Relaxed structures: I41md TaAs(001) on Aea2 Si2CN4(100)

3 cells of TaAs(001) on 1 of Si2CN4(100), with [1-10] along [001]; the film is strained by −0.5% and −4.4% in the plane and +2.5% along its normal. The learned potential PET-MAD placed the film on the substrate, for up to three pairs of terminations. DFT then relaxed up to 6 Å on each side of the interface, with the rest of the substrate held and the rest of the film rigid, and the same atoms of each slab alone.

The interface (12 As, 7 C, 28 N, 14 Si and 12 Ta atoms), relaxed in r2SCAN+rVV10:
73
Lattice="4.8351 0 0 2.4176 6.9684 0 0 0 43.2" pbc="T T F"
N 4.102 2.68 7.015
N 1.886 0.836 7.441
Si 2.612 2.332 7.509
N 4.683 5.425 7.502
C 4.548 6.603 7.471
Si 4.814 3.79 8.031
N 1.663 3.497 8.307
N 4.098 3.741 9.647
Si 2.419 4.102 9.766
N 2.147 5.763 9.949
C 7.036 6.93 10.248
N 4.607 1.131 10.534
Si 4.84 2.788 10.874
N 1.672 3.189 11.034
N 4.098 3.167 12.385
Si 2.423 2.816 12.539
N 2.144 1.196 12.924
C 2.175 0 13.065
N 4.561 5.772 13.206
Si 4.841 4.153 13.591
N 1.681 3.801 13.745
N 4.098 3.801 15.108
Si 2.423 4.153 15.262
N 2.144 5.772 15.647
C 4.593 0 15.788
N 4.561 1.196 15.929
Si 4.841 2.816 16.314
N 1.681 3.167 16.468
N 4.098 3.167 17.831
Si 2.423 2.816 17.986
N 2.144 1.196 18.37
C 2.175 0 18.512
N 4.561 5.772 18.653
Si 4.841 4.153 19.037
N 1.681 3.801 19.192
N 4.088 3.773 20.535
Si 2.421 4.174 20.708
N 2.165 5.816 21.062
C 4.595 0.019 21.343
N 4.54 1.192 21.631
Si 4.826 2.853 21.792
N 1.671 3.21 21.946
N 4.068 3.439 23.226
Si 2.401 3.102 23.517
N 4.145 6.183 23.963
N 2.256 1.585 24.331
Si 4.791 4.605 24.267
C 2.315 0.273 24.522
N 1.668 4.288 24.592
Ta 3.048 5.607 26.034
Ta 3.075 1.074 26.268
Ta 5.558 3.333 26.382
As 0.664 0.948 27.208
As 5.496 5.703 27.248
As 3.119 3.402 27.282
Ta 1.884 2.177 29.217
Ta 4.328 4.511 29.222
Ta 6.72 6.835 29.226
As 4.307 2.186 30.256
As 1.904 4.508 30.259
As 4.309 6.832 30.261
Ta 0.685 1.024 32.24
Ta 3.103 3.346 32.24
Ta 5.521 5.669 32.24
As 3.103 1.024 33.269
As 5.52 3.347 33.269
As 3.103 5.67 33.269
Ta 4.313 2.186 35.282
Ta 1.895 4.509 35.282
Ta 4.313 6.832 35.282
As 1.892 2.185 36.282
As 4.31 4.508 36.282
As 6.727 6.831 36.282

The strained slab of I41md TaAs(001) alone (12 As and 12 Ta atoms), relaxed in r2SCAN+rVV10:
24
Lattice="4.8351 0 0 2.4176 6.9684 0 0 0 23.04" pbc="T T F"
Ta 3.093 0.993 6.484
Ta 5.507 3.314 6.484
Ta 3.092 5.638 6.484
As 0.675 0.992 7.386
As 3.09 3.315 7.386
As 5.51 5.638 7.386
Ta 1.882 2.154 9.364
Ta 4.3 4.477 9.363
Ta 6.718 6.8 9.363
As 4.3 2.154 10.39
As 1.882 4.477 10.39
As 4.3 6.799 10.39
Ta 0.673 0.992 12.348
Ta 3.091 3.315 12.348
Ta 5.508 5.638 12.348
As 3.091 0.993 13.377
As 5.508 3.316 13.377
As 3.091 5.638 13.377
Ta 4.301 2.155 15.389
Ta 1.883 4.478 15.389
Ta 4.301 6.801 15.389
As 1.88 2.154 16.39
As 4.298 4.477 16.39
As 6.715 6.8 16.39
